Relaxed surfaces of HScMo3O8 (P63mc)

Miller indices refer to the conventional cell with roughly a = 5.8 Å, c = 9.9 Å. A slab's termination, or an adsorbate's site, needn't be the most stable one. Unless it was free, the lattice is the bulk crystal's, which may come from another functional.

A (0001) slab (8 H, 24 Mo, 64 O and 8 Sc atoms), relaxed in r2SCAN+U with the first 50 atoms held:
104
Lattice="5.8072 0 0 0 10.0584 0 0 0 35.0634" pbc="T T F"
O 0 0 13.849
O 2.904 5.029 13.849
O 1.313 2.595 14.177
O 4.494 2.595 14.177
O 0 4.869 14.177
O 1.591 7.624 14.177
O 4.216 7.624 14.177
O 2.904 9.898 14.177
Mo 0 1.461 15.258
Mo 1.638 4.299 15.258
Mo 4.169 4.299 15.258
Mo 2.904 6.49 15.258
Mo 1.265 9.328 15.258
Mo 4.542 9.328 15.258
O 1.439 0.831 16.429
O 4.369 0.831 16.429
O 0 3.353 16.384
O 2.904 3.368 16.429
O 1.465 5.86 16.429
O 4.342 5.86 16.429
O 0 8.397 16.429
O 2.904 8.382 16.384
H 0 3.353 17.359
H 2.904 8.382 17.359
Sc 2.904 1.676 17.705
Sc 0 6.706 17.705
O 0 0 18.803
O 2.904 5.029 18.803
O 2.904 0.16 19.131
O 1.591 2.434 19.131
O 4.216 2.434 19.131
O 0 5.19 19.131
O 1.313 7.464 19.131
O 4.494 7.464 19.131
Mo 1.265 0.731 20.213
Mo 4.542 0.731 20.213
Mo 2.904 3.568 20.213
Mo 1.638 5.76 20.213
Mo 4.169 5.76 20.213
Mo 0 8.597 20.213
O 2.904 1.676 21.338
O 0 6.706 21.338
O 0 1.661 21.383
O 1.465 4.199 21.383
O 4.342 4.199 21.383
O 2.904 6.69 21.383
O 1.439 9.228 21.383
O 4.369 9.228 21.383
Sc 0 3.353 22.659
Sc 2.904 8.382 22.659
O 2.904 4.858 8.874
H 2.904 9.208 8.907
O 0 10.036 8.973
O 0 5.199 9.387
O 2.904 10.054 9.381
O 1.538 2.396 9.454
O 4.269 2.396 9.454
O 1.381 7.494 9.459
O 4.426 7.494 9.459
Mo 2.904 3.392 10.152
Mo 1.613 5.825 10.243
Mo 4.194 5.825 10.243
Mo 1.241 0.693 10.398
Mo 4.566 0.693 10.398
Mo 0 8.559 10.369
O 1.503 4.2 11.393
O 4.304 4.2 11.393
O 2.904 1.606 11.486
O 2.904 6.63 11.515
O 0 6.663 11.485
O 0 1.613 11.589
O 1.409 9.213 11.578
O 4.398 9.213 11.578
H 2.904 1.667 12.46
H 0 6.66 12.46
Sc 0 3.422 12.676
Sc 2.904 8.331 12.736
H 2.904 1.668 22.307
H 0 6.706 22.307
O 2.904 5.089 23.723
O 0 10.003 23.797
O 0 4.961 24.045
O 1.373 2.53 24.074
O 4.434 2.53 24.074
O 1.496 7.6 24.084
O 4.311 7.6 24.084
O 2.904 9.993 24.097
Mo 1.686 4.348 25.144
Mo 4.122 4.348 25.144
Mo 0 1.405 25.171
Mo 2.904 6.5 25.203
Mo 1.272 9.316 25.234
Mo 4.535 9.316 25.234
Sc 2.904 1.782 25.35
Sc 0 6.625 25.37
O 2.904 8.387 26.124
O 0 3.366 26.195
O 1.44 0.823 26.406
O 4.367 0.823 26.406
O 0 8.379 26.407
O 2.904 3.443 26.475
O 1.511 5.845 26.471
O 4.296 5.845 26.471
H 0 3.407 27.159

A (11-20) slab (8 H, 24 Mo, 64 O and 8 Sc atoms), relaxed in r2SCAN+U:
104
Lattice="9.9087 0 0 0 10.0584 0 0 0 26.4881" pbc="T T F"
O 8.115 3.934 7.39
O 3.16 6.125 7.39
O 5.185 3.013 7.628
O 0.231 7.046 7.628
Mo 3.922 4.55 7.928
Mo 8.876 5.508 7.928
O 0.666 4.768 8.625
O 5.62 5.29 8.625
Mo 6.81 3.62 8.845
Mo 1.856 6.438 8.845
O 7.862 1.763 8.921
O 2.908 8.296 8.921
Sc 4.428 1.616 8.967
H 8.825 1.823 9.013
H 3.87 8.235 9.013
Sc 9.382 8.442 8.967
O 5.668 0.148 9.051
O 3.087 3.295 9.113
O 8.042 6.763 9.113
O 0.714 9.911 9.051
O 5.782 2.513 10.161
Mo 1.832 4.375 10.177
Mo 6.787 5.683 10.177
O 0.827 7.545 10.161
O 3.053 0.861 10.322
O 8.007 9.197 10.322
Mo 6.816 0.673 10.444
O 8.036 4.168 10.389
O 3.082 5.891 10.389
Mo 1.862 9.386 10.444
O 0.791 2.621 10.465
O 5.745 7.437 10.465
O 0.839 4.904 11.707
O 5.793 5.154 11.707
O 0.485 0.026 11.781
Mo 1.886 1.487 11.778
O 8.007 1.644 11.751
Sc 9.247 3.293 11.791
O 2.999 3.402 11.8
H 3.972 3.404 11.762
O 7.953 6.656 11.8
H 8.926 6.654 11.762
Sc 4.293 6.765 11.791
O 3.053 8.414 11.751
Mo 6.84 8.572 11.778
O 5.439 10.033 11.781
Mo 6.872 0.718 13.01
Mo 1.918 9.34 13.01
O 0.818 2.637 13.099
O 5.772 7.421 13.099
O 3.07 0.84 13.211
O 8.024 9.218 13.211
O 8.024 4.189 13.277
O 3.07 5.869 13.277
O 5.772 2.392 13.389
O 0.818 7.666 13.389
Mo 1.918 4.311 13.478
Mo 6.872 5.747 13.478
O 7.953 1.627 14.688
H 8.926 1.625 14.726
Sc 4.293 1.736 14.697
O 3.053 3.385 14.738
Mo 6.84 3.543 14.711
O 5.439 5.004 14.707
O 0.485 5.055 14.707
Mo 1.886 6.516 14.711
O 8.007 6.673 14.738
Sc 9.247 8.322 14.697
O 2.999 8.432 14.688
H 3.972 8.433 14.726
O 5.793 0.125 14.781
O 0.839 9.933 14.781
O 5.745 2.408 16.024
Mo 1.862 4.356 16.044
Mo 6.816 5.702 16.044
O 0.791 7.65 16.024
O 3.082 0.861 16.099
O 8.036 9.197 16.099
O 8.007 4.168 16.166
O 3.053 5.89 16.166
Mo 6.787 0.654 16.311
O 0.827 2.516 16.327
O 5.782 7.542 16.327
Mo 1.832 9.404 16.311
O 8.042 1.734 17.376
O 0.714 4.881 17.437
O 5.668 5.177 17.437
O 3.087 8.325 17.376
H 3.87 3.206 17.475
Sc 9.382 3.413 17.521
Sc 4.428 6.645 17.521
H 8.825 6.852 17.475
Mo 1.856 1.409 17.643
O 2.908 3.267 17.567
O 7.862 6.792 17.567
Mo 6.81 8.649 17.643
O 5.62 0.261 17.864
O 0.666 9.798 17.864
Mo 8.876 0.479 18.56
Mo 3.922 9.58 18.56
O 0.231 2.017 18.86
O 5.185 8.042 18.86
O 3.16 1.096 19.098
O 8.115 8.963 19.098

A (0001) slab (4 H, 12 Mo, 32 O and 4 Sc atoms), relaxed in r2SCAN+U with the first 22 atoms held:
52
Lattice="5.8072 0 0 -2.9036 5.0292 0 0 0 33.619" pbc="T T F"
O 0 0 12.404
Mo 1.265 0.731 13.814
Mo 4.542 0.731 13.814
Mo 2.904 3.568 13.814
O 2.904 1.676 14.939
O 0 1.661 14.984
O -1.465 4.199 14.984
O 1.465 4.199 14.984
H 2.904 1.676 15.914
Sc 0 3.353 16.26
O 0 0 17.359
O -1.313 2.595 17.687
O 1.313 2.595 17.687
O 0 4.869 17.687
Mo 0 1.461 18.768
Mo -1.638 4.299 18.768
Mo 1.638 4.299 18.768
O 1.439 0.831 19.939
O 4.369 0.831 19.939
O 0 3.353 19.894
O 2.904 3.368 19.939
Sc 2.904 1.676 21.215
O 2.9 5.028 7.478
O -1.35 2.574 8.06
O 1.343 2.575 8.06
O -0.003 4.906 8.06
Mo -0.003 1.507 8.862
Mo -1.601 4.274 8.862
Mo 1.594 4.274 8.862
O 1.401 0.81 10.075
O 4.4 0.809 10.074
O -0.004 3.352 10.074
O 2.9 3.407 10.074
H -0.003 3.353 11.049
Sc 2.902 1.676 11.272
O 2.903 0.162 12.745
O 1.592 2.434 12.745
O 4.215 2.434 12.745
H 0 3.352 20.863
O 2.903 5.027 22.275
O 2.903 0.071 22.634
O 1.514 2.477 22.635
O 4.292 2.477 22.635
Mo 1.225 0.705 23.713
Mo 4.582 0.705 23.713
Mo 2.903 3.612 23.713
Sc 0 3.351 23.94
O 2.903 1.674 24.764
O 0 1.614 25.011
O -1.504 4.219 25.011
O 1.503 4.219 25.011
H 2.903 1.673 25.728

A (11-22) slab (10 H, 30 Mo, 80 O and 10 Sc atoms), relaxed in r2SCAN+U with the first 52 atoms held:
130
Lattice="10.0584 0 0 0 11.485 0 0 0 27.8956" pbc="T T F"
Mo 6.49 4.489 11.868
Mo 8.597 10.231 11.868
O 8.382 5.46 12.437
O 6.706 11.202 12.437
O 7.624 2.892 12.454
O 3.368 5.498 12.46
O 7.464 8.634 12.454
O 1.661 11.241 12.46
O 2.595 2.751 12.694
O 2.434 8.494 12.694
H 6.706 0.558 12.93
H 8.382 6.301 12.93
Mo 4.299 3.849 12.96
Mo 0.731 9.591 12.96
Sc 3.353 0.857 13.105
Sc 1.676 6.599 13.105
Mo 9.328 3.66 13.282
Mo 5.76 9.403 13.282
O 0 1.804 13.661
O 0.831 4.758 13.724
O 5.86 4.771 13.701
O 5.029 7.547 13.661
O 4.199 10.5 13.724
O 9.228 10.514 13.701
O 4.869 2.087 13.827
O 0.16 7.83 13.827
Mo 1.461 3.021 14.373
Mo 3.568 8.763 14.373
O 3.353 3.991 14.942
O 1.676 9.734 14.942
O 2.595 1.423 14.959
O 8.397 4.03 14.965
O 2.434 7.166 14.959
O 6.69 9.773 14.965
O 7.624 1.283 15.199
O 7.464 7.025 15.199
H 3.353 4.833 15.435
H 1.676 10.575 15.435
Mo 9.328 2.381 15.465
Mo 5.76 8.123 15.465
Sc 6.706 5.131 15.61
Sc 8.382 10.874 15.61
Mo 4.299 2.192 15.787
Mo 0.731 7.935 15.787
O 5.029 0.336 16.166
O 0.831 3.303 16.206
O 5.86 3.29 16.229
O 0 6.079 16.166
O 4.199 9.045 16.206
O 9.228 9.032 16.229
O 9.898 0.619 16.332
O 5.19 6.362 16.332
O 1.763 2.915 6.918
O 3.266 8.657 6.918
O 2.302 0.182 7.722
O 2.728 5.925 7.722
Mo 1.044 1.711 8.042
Mo 3.985 7.453 8.042
Sc 3.051 3.998 8.064
Sc 1.978 9.741 8.064
O 3.95 2.12 8.613
O 10.025 5.032 8.596
O 1.079 7.862 8.613
O 5.063 10.774 8.596
O 9.457 1.976 8.652
O 5.63 7.718 8.652
O 4.884 4.506 8.924
O 0.146 10.248 8.924
Mo 5.661 2.574 9.337
Mo 9.427 8.316 9.337
Mo 3.668 0.318 9.388
Mo 1.362 6.061 9.388
O 1.679 1.213 10.013
O 2.479 4.48 9.971
O 3.35 6.956 10.013
O 2.55 10.223 9.971
O 6.838 1.274 10.062
O 7.447 4.03 10.119
O 8.25 7.017 10.062
O 7.64 9.772 10.119
Mo 9.357 5.39 10.38
Mo 5.73 11.133 10.38
Sc 8.586 2.346 10.518
Sc 6.501 8.088 10.518
H 1.712 1.973 10.626
H 3.318 7.715 10.626
Mo 4.28 5.097 10.742
Mo 0.75 10.839 10.742
O 9.266 0.452 11.188
O 5.048 3.212 11.168
O 5.822 6.195 11.188
O 10.04 8.955 11.168
O 4.219 0.578 11.283
O 9.912 3.683 11.299
O 0.811 6.321 11.283
O 5.175 9.426 11.299
Mo 6.469 1.559 16.88
Mo 8.619 7.302 16.88
O 3.32 2.45 17.472
O 8.417 2.485 17.457
O 7.43 5.657 17.504
O 1.709 8.192 17.472
O 6.67 8.228 17.457
O 7.658 11.399 17.504
O 2.627 5.42 17.574
O 2.402 11.162 17.574
H 8.501 3.321 17.947
H 6.587 9.063 17.947
Mo 4.404 0.839 18.005
Mo 0.626 6.582 18.005
Mo 9.303 0.628 18.237
Sc 1.604 3.498 18.2
Mo 5.785 6.371 18.237
Sc 3.425 9.24 18.2
O 0.23 4.868 18.58
O 4.799 10.611 18.58
O 5.867 1.812 18.702
O 9.22 7.554 18.702
O 0.726 1.782 18.911
O 4.303 7.524 18.911
Mo 3.427 5.68 19.17
Mo 1.602 11.423 19.17
O 5.246 5.299 19.665
O 9.841 11.042 19.665
O 2.829 4.077 19.786
O 2.2 9.82 19.786
O 3.13 1.007 19.902
O 1.9 6.749 19.902
H 3.022 1.953 20.101
H 2.007 7.695 20.101

A (10-12) slab (8 H, 24 Mo, 64 O and 8 Sc atoms), relaxed in r2SCAN+U with the first 39 atoms held:
104
Lattice="5.8072 0 0 0 14.1193 0 0 0 29.1864" pbc="T T F"
H 0 7.408 12.325
O 1.439 13.212 12.256
O 4.369 13.212 12.256
Mo 1.265 11.279 12.518
Mo 4.542 11.279 12.518
Sc 2.904 0.591 12.571
O 1.591 9.306 12.943
O 4.216 9.306 12.943
Mo 2.904 3.699 13.03
O 1.591 2.132 13.055
O 4.216 2.132 13.055
O 1.465 4.969 13.422
O 4.342 4.969 13.422
O 0 11.437 14.004
O 2.904 11.395 13.983
O 0 0.168 14.53
O 2.904 7.227 14.53
Mo 2.904 9.257 14.509
O 2.904 0.512 14.651
H 2.904 12.079 14.678
Sc 0 5.262 14.924
O 0 7.343 14.876
Mo 1.265 1.677 15.022
Mo 4.542 1.677 15.022
O 2.904 3.141 15.16
O 0 3.162 15.202
O 1.465 9.63 15.785
O 4.342 9.63 15.785
H 2.904 3.825 15.854
Mo 1.638 7.696 16.047
Mo 4.169 7.696 16.047
Sc 0 11.128 16.101
O 1.313 5.723 16.472
O 4.494 5.723 16.472
Mo 0 0.116 16.56
O 1.313 12.669 16.585
O 4.494 12.669 16.585
O 1.439 1.387 16.951
O 4.369 1.387 16.951
O 2.904 7.927 7.144
O 2.904 0.134 7.378
O 0 7.373 7.434
Mo 2.904 2.158 7.476
O 0 10.173 7.627
O 0 0.141 7.767
Mo 1.425 8.794 8.048
Mo 4.382 8.794 8.048
Sc 0 12.241 8.096
O 2.904 10.359 8.183
O 1.296 2.633 8.403
O 4.511 2.633 8.403
Mo 1.638 0.664 8.939
Mo 4.169 0.664 8.939
H 2.904 10.939 8.963
Sc 0 4.119 9.161
Mo 0 7.277 9.439
O 1.337 12.785 9.413
O 4.47 12.785 9.413
O 1.308 5.67 9.515
O 4.499 5.67 9.515
O 1.427 8.591 9.943
O 4.38 8.591 9.943
O 0 0.84 10.402
O 2.904 0.9 10.427
O 2.904 3.753 10.991
O 0 10.823 10.992
Mo 0 12.842 11.02
H 0 1.528 11.096
O 0 4.05 11.129
Sc 2.904 8.844 11.417
O 2.904 10.941 11.354
Mo 1.646 5.27 11.492
Mo 4.161 5.27 11.492
O 0 6.724 11.622
O 2.904 6.751 11.672
O 0 7.791 17.542
O 2.904 7.822 17.526
O 2.904 10.615 18.002
O 0 3.707 18.076
Mo 0 5.664 18.066
O 0 10.988 18.109
H 0 8.477 18.244
Sc 2.904 1.607 18.499
O 2.904 3.656 18.512
Mo 1.644 12.154 18.585
Mo 4.163 12.154 18.585
O 0 13.63 18.698
O 2.904 13.647 18.823
O 1.454 5.893 19.215
O 4.353 5.893 19.215
H 0 0.209 19.375
Sc 2.904 7.443 19.566
Mo 1.252 3.836 19.754
Mo 4.555 3.836 19.754
O 1.399 2.064 19.857
O 4.408 2.064 19.857
Mo 2.904 10.305 19.918
O 1.648 8.9 19.977
O 4.159 8.9 19.977
O 1.502 11.658 20.375
O 4.305 11.658 20.375
O 2.904 4.234 21.024
O 0 4.179 21.182
H 2.904 4.065 21.971
